Monoclinic Cu2Cd3HgGa2Se8 from first principles

Cu2Cd3HgGa2Se8 was modelled from CuHg2GaSe4 (I-42m; itself a constructed crystal) by replacing 75% of the Hg by Cd in an ordered pattern.

How was it computed?
Structure relaxed by r2SCAN in the program VASP. Also run on that structure: the hybrid HSE06 (VASP). Relaxed separately: PBEsol (VASP).

Computing times, on virtual CPUs of a shared Intel Xeon server
Method | k-points | One run
r2SCAN (VASP) | 4×4×3 | not given
r2SCAN (GPAW) | 4×4×3 | 13 min on 8 CPUs
PBEsol (VASP) | 4×4×3 | not given
HSE06 (VASP) | 2×2×2 | not given
One run is the wall time to compute the 16-atom cell from scratch, at fixed geometry with those k-points, plus any analysis of its bands, orbitals and charges, which differs between methods.

Spin-orbit coupling is left out of the properties listed below, though the crystal holds Hg.

Where are the atoms?
The crystal is monoclinic (C2). Its primitive cell in POSCAR format:
Cu2Cd3HgGa2Se8
1.0
-2.9191 2.9192 5.9364
2.9191 -2.9192 5.9364
5.8392 5.8395 0
Cu Ga Se Cd Hg
2 2 8 3 1
Direct
0.9997 0.9998 0.0028
0.4998 0.4997 0.4972
0.5003 0.5002 0.9992
0.0002 0.0003 0.5008
0.8598 0.3588 0.0017
0.3598 0.8609 0.5
0.3892 0.3892 0.248
0.8893 0.893 0.7513
0.3609 0.8598 0
0.8588 0.3598 0.4983
0.8892 0.8892 0.252
0.393 0.3893 0.7487
0.0002 0.5002 0.25
0.4997 0.9997 0.75
0.4997 0.9997 0.25
0.0005 0.5005 0.75

What does the calculation predict?
Band gap (eV): r2SCAN gives 0.34, HSE06 gives 1.11, PBEsol gives 0.00
Formation energy (eV/atom): r2SCAN gives −0.580, PBEsol gives −0.445
Volume per atom (Å³): r2SCAN gives 25.30, PBEsol gives 24.83
Harmonic-mean electron mass (m_e): r2SCAN gives 0.051

In r2SCAN the gap is direct in this ordered cell; the valence edge is mainly Cu d and Se p.

What is known of its stability?
At 0 K, the machine-learned potential PET-OMat-S finds no imaginary vibration at the zone centre.